Relaxed crystal structures

Th2O2NH (P-4m2), relaxed in r2SCAN:
{"group": "P-4m2", "cell": {"a": 3.935, "c": 5.678}, "sites": [["Th", "2g", 0, 0.5, 0.245], ["O", "1a", 0, 0, 0], ["O", "1b", 0.5, 0.5, 0], ["N", "1c", 0.5, 0.5, 0.5], ["H", "1d", 0, 0, 0.5]]}

Th2O2NH (P-4m2), relaxed in r2SCAN:
{"group": "P-4m2", "cell": {"a": 3.987, "c": 5.602}, "sites": [["Th", "2g", 0, 0.5, 0.23], ["N", "1a", 0, 0, 0], ["O", "1b", 0.5, 0.5, 0], ["O", "1c", 0.5, 0.5, 0.5], ["H", "1d", 0, 0, 0.5]]}

ThNH (F-43m), relaxed in r2SCAN:
{"group": "F-43m", "cell": {"a": 5.597}, "sites": [["Th", "4a", 0, 0, 0], ["N", "4c", 0.25, 0.25, 0.25], ["H", "4d", 0.75, 0.75, 0.75]]}

Th3O4NH (P3m1), relaxed in r2SCAN:
{"group": "P3m1", "cell": {"a": 3.967, "c": 9.711}, "sites": [["Th", "1a", 0, 0, 0], ["Th", "1c", "2/3", "1/3", 0.3185], ["Th", "1b", "1/3", "2/3", 0.6514], ["N", "1c", "2/3", "1/3", 0.0645], ["O", "1a", 0, 0, 0.2469], ["O", "1b", "1/3", "2/3", 0.4104], ["O", "1c", "2/3", "1/3", 0.5765], ["O", "1a", 0, 0, 0.747], ["H", "1b", "1/3", "2/3", 0.9005]]}

ThHO (F-43m), relaxed in PBE:
{"group": "F-43m", "cell": {"a": 5.573}, "sites": [["Th", "4a", 0, 0, 0], ["O", "4c", 0.25, 0.25, 0.25], ["H", "4d", 0.75, 0.75, 0.75]]}

YTh2HO5 (P3m1), relaxed in PBE:
{"group": "P3m1", "cell": {"a": 3.914, "c": 9.576}, "sites": [["Y", "1a", 0, 0, 0], ["Th", "1c", "2/3", "1/3", 0.3178], ["Th", "1b", "1/3", "2/3", 0.6612], ["O", "1c", "2/3", "1/3", 0.0621], ["O", "1a", 0, 0, 0.2397], ["O", "1b", "1/3", "2/3", 0.4099], ["O", "1c", "2/3", "1/3", 0.5795], ["O", "1a", 0, 0, 0.7559], ["H", "1b", "1/3", "2/3", 0.9124]]}

YTh2HO5 (P3m1), relaxed in r2SCAN:
{"group": "P3m1", "cell": {"a": 3.904, "c": 9.54}, "sites": [["Y", "1a", 0, 0, 0], ["Th", "1c", "2/3", "1/3", 0.3177], ["Th", "1b", "1/3", "2/3", 0.6613], ["O", "1c", "2/3", "1/3", 0.062], ["O", "1a", 0, 0, 0.2394], ["O", "1b", "1/3", "2/3", 0.4099], ["O", "1c", "2/3", "1/3", 0.5794], ["O", "1a", 0, 0, 0.7561], ["H", "1b", "1/3", "2/3", 0.9128]]}

Th2O2NH (P-4m2), relaxed in r2SCAN:
{"group": "P-4m2", "cell": {"a": 3.959, "c": 11.237}, "sites": [["Th", "1a", 0, 0, 0], ["Th", "2f", 0.5, 0.5, 0.2514], ["Th", "1d", 0, 0, 0.5], ["N", "2g", 0, 0.5, 0.1228], ["H", "2g", 0, 0.5, 0.871], ["O", "2g", 0, 0.5, 0.3851], ["O", "2g", 0, 0.5, 0.6351]]}

Th3O4NH (I-4m2), relaxed in r2SCAN:
{"group": "I-4m2", "cell": {"a": 3.96, "c": 16.888}, "sites": [["N", "2a", 0, 0, 0], ["H", "2b", 0, 0, 0.5], ["Th", "4f", 0, 0.5, 0.0845], ["Th", "2d", 0, 0.5, 0.75], ["O", "4e", 0, 0, 0.1744], ["O", "4e", 0, 0, 0.341]]}
